Relaxed crystal structures

MgTiNb2 (P63/mmc), relaxed in r2SCAN:
{"group": "P6_3/mmc", "cell": {"a": 2.915, "c": 20.24}, "sites": [["Mg", "2a", 0, 0, 0], ["Ti", "2b", 0, 0, 0.25], ["Nb", "4f", "1/3", "2/3", 0.1281]]}

MgTiNb2 (P4/nmm), relaxed in r2SCAN:
{"group": "P4/nmm", "origin": 2, "cell": {"a": 3.323, "c": 13.677}, "sites": [["Mg", "2c", 0.25, 0.25, 0.0729], ["Ti", "2c", 0.75, 0.75, 0.2146], ["Nb", "2c", 0.25, 0.25, 0.3218], ["Nb", "2c", 0.75, 0.75, 0.4384]]}

MgTiNb2 (P4/nmm), no spin, relaxed in r2SCAN:
{"group": "P4/nmm", "origin": 2, "cell": {"a": 3.132, "c": 15.212}, "sites": [["Mg", "2c", 0.25, 0.25, 0.072], ["Nb", "2c", 0.75, 0.75, 0.2093], ["Ti", "2c", 0.25, 0.25, 0.3331], ["Nb", "2c", 0.75, 0.75, 0.4433]]}

MgTiNb2 (P4/nmm), relaxed in r2SCAN:
{"group": "P4/nmm", "origin": 2, "cell": {"a": 3.309, "c": 138.905}, "sites": [["Mg", "2c", 0.25, 0.25, 0.0075], ["Mg", "2c", 0.75, 0.75, 0.0225], ["Mg", "2c", 0.25, 0.25, 0.0376], ["Mg", "2c", 0.75, 0.75, 0.0526], ["Mg", "2c", 0.25, 0.25, 0.0677], ["Mg", "2c", 0.75, 0.75, 0.0828], ["Mg", "2c", 0.25, 0.25, 0.0979], ["Mg", "2c", 0.75, 0.75, 0.1129], ["Mg", "2c", 0.25, 0.25, 0.1279], ["Mg", "2c", 0.75, 0.75, 0.1423], ["Ti", "2c", 0.25, 0.25, 0.1558], ["Nb", "2c", 0.75, 0.75, 0.1663], ["Nb", "2c", 0.25, 0.25, 0.1779], ["Nb", "2c", 0.75, 0.75, 0.1901], ["Nb", "2c", 0.25, 0.25, 0.2015], ["Ti", "2c", 0.75, 0.75, 0.2131], ["Ti", "2c", 0.25, 0.25, 0.2252], ["Nb", "2c", 0.75, 0.75, 0.2367], ["Nb", "2c", 0.25, 0.25, 0.2482], ["Nb", "2c", 0.75, 0.75, 0.2602], ["Nb", "2c", 0.25, 0.25, 0.2718], ["Ti", "2c", 0.75, 0.75, 0.2833], ["Ti", "2c", 0.25, 0.25, 0.2954], ["Nb", "2c", 0.75, 0.75, 0.3069], ["Nb", "2c", 0.25, 0.25, 0.3184], ["Nb", "2c", 0.75, 0.75, 0.3304], ["Nb", "2c", 0.25, 0.25, 0.342], ["Ti", "2c", 0.75, 0.75, 0.3535], ["Ti", "2c", 0.25, 0.25, 0.3656], ["Nb", "2c", 0.75, 0.75, 0.3771], ["Nb", "2c", 0.25, 0.25, 0.3887], ["Nb", "2c", 0.75, 0.75, 0.4007], ["Nb", "2c", 0.25, 0.25, 0.4122], ["Ti", "2c", 0.75, 0.75, 0.4237], ["Ti", "2c", 0.25, 0.25, 0.4358], ["Nb", "2c", 0.75, 0.75, 0.4473], ["Nb", "2c", 0.25, 0.25, 0.4589], ["Nb", "2c", 0.75, 0.75, 0.4709], ["Nb", "2c", 0.25, 0.25, 0.4825], ["Ti", "2c", 0.75, 0.75, 0.4939]]}

MgTiNb2 (P21/m), relaxed in r2SCAN:
{"group": "P2_1/m", "cell": {"a": 2.951, "b": 4.702, "c": 108.467, "beta": 89.97}, "sites": [["Mg", "2e", 0.22, 0.25, 0.0072], ["Mg", "2e", 0.6561, 0.75, 0.0216], ["Mg", "2e", 0.0863, 0.25, 0.036], ["Mg", "2e", 0.51, 0.75, 0.0503], ["Mg", "2e", -0.0673, 0.25, 0.0645], ["Mg", "2e", 0.3601, 0.75, 0.0788], ["Mg", "2e", -0.2085, 0.25, 0.093], ["Mg", "2e", 1.2205, 0.75, 0.1076], ["Mg", "2e", 0.6493, 0.25, 0.1213], ["Mg", "2e", 0.8854, 0.75, 0.1363], ["Ti", "2e", 0.3345, 0.25, 0.1479], ["Ti", "2e", 0.3821, 0.75, 0.1616], ["Ti", "2e", 0.8664, 0.25, 0.1702], ["Ti", "2e", 0.8756, 0.75, 0.1854], ["Ti", "2e", 0.3702, 0.25, 0.1937], ["Ti", "2e", 0.379, 0.75, 0.2089], ["Ti", "2e", 0.872, 0.25, 0.217], ["Ti", "2e", 0.8866, 0.75, 0.232], ["Ti", "2e", 0.3675, 0.25, 0.2405], ["Ti", "2e", 0.4239, 0.75, 0.2551], ["Nb", "2e", 0.8613, 0.25, 0.2651], ["Nb", "2e", 0.1609, 0.75, 0.2782], ["Nb", "2e", 0.5051, 0.25, 0.2898], ["Nb", "2e", 0.8517, 0.75, 0.3019], ["Nb", "2e", 0.1963, 0.25, 0.3138], ["Nb", "2e", 0.5357, 0.75, 0.326], ["Nb", "2e", 0.8797, 0.25, 0.3379], ["Nb", "2e", 0.2197, 0.75, 0.3499], ["Nb", "2e", 0.5621, 0.25, 0.3619], ["Nb", "2e", 0.9073, 0.75, 0.3739], ["Nb", "2e", 0.2467, 0.25, 0.3859], ["Nb", "2e", 0.5887, 0.75, 0.3979], ["Nb", "2e", 0.9333, 0.25, 0.4099], ["Nb", "2e", 0.2748, 0.75, 0.4219], ["Nb", "2e", 0.6168, 0.25, 0.434], ["Nb", "2e", 0.9598, 0.75, 0.446], ["Nb", "2e", 0.3017, 0.25, 0.458], ["Nb", "2e", 0.6436, 0.75, 0.47], ["Nb", "2e", 0.9866, 0.25, 0.482], ["Nb", "2e", 0.3293, 0.75, 0.494]]}

MgTiNb2 (Fm-3m), relaxed in r2SCAN:
{"group": "Fm-3m", "cell": {"a": 6.64}, "sites": [["Mg", "4a", 0, 0, 0], ["Ti", "4b", 0.5, 0.5, 0.5], ["Nb", "8c", 0.25, 0.25, 0.25]]}

MgTiNb2 (Pm), relaxed in r2SCAN:
{"group": "Pm", "cell": {"a": 2.959, "b": 4.693, "c": 108.427, "beta": 89.72}, "sites": [["Mg", "1a", 0, 0, 0], ["Mg", "1b", 0.2457, 0.5, 0.015], ["Mg", "1a", 0.6735, 0, 0.0288], ["Mg", "1b", 0.1061, 0.5, 0.0434], ["Mg", "1a", 0.5409, 0, 0.0577], ["Mg", "1b", 0.9708, 0.5, 0.072], ["Mg", "1a", 0.3957, 0, 0.0863], ["Mg", "1b", 0.8213, 0.5, 0.1006], ["Mg", "1a", 0.2531, 0, 0.115], ["Mg", "1b", 0.691, 0.5, 0.1295], ["Mg", "1a", 0.1318, 0, 0.1439], ["Mg", "1b", 0.5691, 0.5, 0.1584], ["Mg", "1a", 1.0001, 0, 0.1728], ["Mg", "1b", 0.4241, 0.5, 0.1871], ["Mg", "1a", 0.8467, 0, 0.2014], ["Mg", "1b", 0.2739, 0.5, 0.2156], ["Mg", "1a", 0.7024, 0, 0.23], ["Mg", "1b", 0.1329, 0.5, 0.2443], ["Mg", "1a", 0.539, 0, 0.2587], ["Mg", "1b", 0.8781, 0.5, 0.2727], ["Ti", "1a", 0.2456, 0, 0.286], ["Ti", "1b", 0.4986, 0.5, 0.298], ["Nb", "1a", 0.8645, 0, 0.309], ["Nb", "1b", 0.1767, 0.5, 0.3215], ["Nb", "1a", 0.5189, 0, 0.3333], ["Nb", "1b", 0.8667, 0.5, 0.3453], ["Nb", "1a", 0.2045, 0, 0.3573], ["Nb", "1b", 0.5425, 0.5, 0.3694], ["Nb", "1a", 0.8858, 0, 0.3813], ["Nb", "1b", 0.2234, 0.5, 0.3933], ["Nb", "1a", 0.5638, 0, 0.4054], ["Nb", "1b", 0.9048, 0.5, 0.4173], ["Nb", "1a", 0.2429, 0, 0.4293], ["Nb", "1b", 0.583, 0.5, 0.4414], ["Nb", "1a", 0.9236, 0, 0.4533], ["Nb", "1b", 0.2625, 0.5, 0.4654], ["Nb", "1a", 0.6016, 0, 0.4774], ["Nb", "1b", 0.9413, 0.5, 0.4894], ["Nb", "1a", 0.281, 0, 0.5014], ["Nb", "1b", 0.6201, 0.5, 0.5134], ["Nb", "1a", 0.9598, 0, 0.5254], ["Nb", "1b", 0.3001, 0.5, 0.5374], ["Nb", "1a", 0.639, 0, 0.5494], ["Nb", "1b", 0.9788, 0.5, 0.5614], ["Nb", "1a", 0.3192, 0, 0.5734], ["Nb", "1b", 0.6584, 0.5, 0.5854], ["Nb", "1a", 0.9975, 0, 0.5974], ["Nb", "1b", 0.338, 0.5, 0.6094], ["Nb", "1a", 0.6773, 0, 0.6214], ["Nb", "1b", 1.0161, 0.5, 0.6335], ["Nb", "1a", 0.3578, 0, 0.6454], ["Nb", "1b", 0.6971, 0.5, 0.6575], ["Nb", "1a", 0.0338, 0, 0.6695], ["Nb", "1b", 0.3763, 0.5, 0.6814], ["Nb", "1a", 0.7162, 0, 0.6935], ["Nb", "1b", 0.0534, 0.5, 0.7055], ["Nb", "1a", 0.3948, 0, 0.7174], ["Nb", "1b", 0.7313, 0.5, 0.7295], ["Nb", "1a", 0.0734, 0, 0.7415], ["Nb", "1b", 0.4175, 0.5, 0.7536], ["Nb", "1a", 0.7596, 0, 0.7652], ["Nb", "1b", 0.0567, 0.5, 0.7783], ["Ti", "1a", 0.4916, 0, 0.7881], ["Ti", "1b", 0.5468, 0.5, 0.8029], ["Ti", "1a", 0.0263, 0, 0.8111], ["Ti", "1b", 0.0379, 0.5, 0.8264], ["Ti", "1a", 0.5309, 0, 0.8342], ["Ti", "1b", 0.5338, 0.5, 0.8498], ["Ti", "1a", 0.0302, 0, 0.8574], ["Ti", "1b", 0.0288, 0.5, 0.8731], ["Ti", "1a", 0.5268, 0, 0.8807], ["Ti", "1b", 0.5249, 0.5, 0.8964], ["Ti", "1a", 0.0228, 0, 0.904], ["Ti", "1b", 0.0218, 0.5, 0.9196], ["Ti", "1a", 0.5186, 0, 0.9273], ["Ti", "1b", 0.5199, 0.5, 0.9427], ["Ti", "1a", 0.0147, 0, 0.9509], ["Ti", "1b", 0.0216, 0.5, 0.9661], ["Ti", "1a", 0.503, 0, 0.9746], ["Ti", "1b", 0.555, 0.5, 0.9884]]}

MgTiNb2 (P-3m1), relaxed in r2SCAN:
{"group": "P-3m1", "cell": {"a": 4.786, "c": 68.161}, "sites": [["Mg", "2d", "1/3", "2/3", 0.0077], ["Mg", "2c", 0, 0, 0.0229], ["Mg", "2d", "2/3", "1/3", 0.038], ["Mg", "2d", "1/3", "2/3", 0.0534], ["Mg", "2c", 0, 0, 0.0686], ["Mg", "2d", "2/3", "1/3", 0.0835], ["Mg", "2d", "1/3", "2/3", 0.0996], ["Mg", "2c", 0, 0, 0.1149], ["Mg", "2d", "2/3", "1/3", 0.1297], ["Ti", "2d", "1/3", "2/3", 0.1459], ["Ti", "2c", 0, 0, 0.1585], ["Ti", "2d", "2/3", "1/3", 0.1724], ["Ti", "2d", "1/3", "2/3", 0.1855], ["Ti", "2c", 0, 0, 0.1988], ["Ti", "2d", "2/3", "1/3", 0.2119], ["Ti", "2d", "1/3", "2/3", 0.2261], ["Ti", "2c", 0, 0, 0.2391], ["Ti", "2d", "2/3", "1/3", 0.2524], ["Nb", "2d", "1/3", "2/3", 0.2656], ["Nb", "2c", 0, 0, 0.2787], ["Nb", "2d", "2/3", "1/3", 0.2926], ["Nb", "2d", "1/3", "2/3", 0.3054], ["Nb", "2c", 0, 0, 0.3189], ["Nb", "2d", "2/3", "1/3", 0.3323], ["Nb", "2d", "1/3", "2/3", 0.3457], ["Nb", "2c", 0, 0, 0.3592], ["Nb", "2d", "2/3", "1/3", 0.3725], ["Nb", "2d", "1/3", "2/3", 0.386], ["Nb", "2c", 0, 0, 0.3994], ["Nb", "2d", "2/3", "1/3", 0.4129], ["Nb", "2d", "1/3", "2/3", 0.4262], ["Nb", "2c", 0, 0, 0.4396], ["Nb", "2d", "2/3", "1/3", 0.4531], ["Nb", "2d", "1/3", "2/3", 0.4665], ["Nb", "2c", 0, 0, 0.48], ["Nb", "2d", "2/3", "1/3", 0.4933]]}

MgTiNb2 (Ibam), relaxed in r2SCAN:
{"group": "Ibam", "cell": {"a": 4.745, "b": 109.412, "c": 4.67}, "sites": [["Mg", "8j", 0.25, 0.0095, 0], ["Mg", "8j", 0.2499, 0.0471, 0], ["Mg", "8j", 0.2498, 0.4348, 0], ["Mg", "8j", 0.2499, 0.4717, 0], ["Ti", "8j", 0.1861, 0.2569, 0], ["Ti", "8j", 0.194, 0.2294, 0], ["Ti", "8j", 0.2114, 0.2851, 0], ["Ti", "8j", 0.2495, 0.0822, 0], ["Nb", "8j", 0.2445, 0.1999, 0], ["Nb", "8j", 0.2485, 0.3146, 0], ["Nb", "8j", 0.251, 0.6704, 0], ["Nb", "8j", 0.2498, 0.1102, 0], ["Nb", "8j", 0.2503, 0.1404, 0], ["Nb", "8j", 0.2494, 0.3745, 0], ["Nb", "8j", 0.2499, 0.4044, 0], ["Nb", "8j", 0.2508, 0.8447, 0]]}
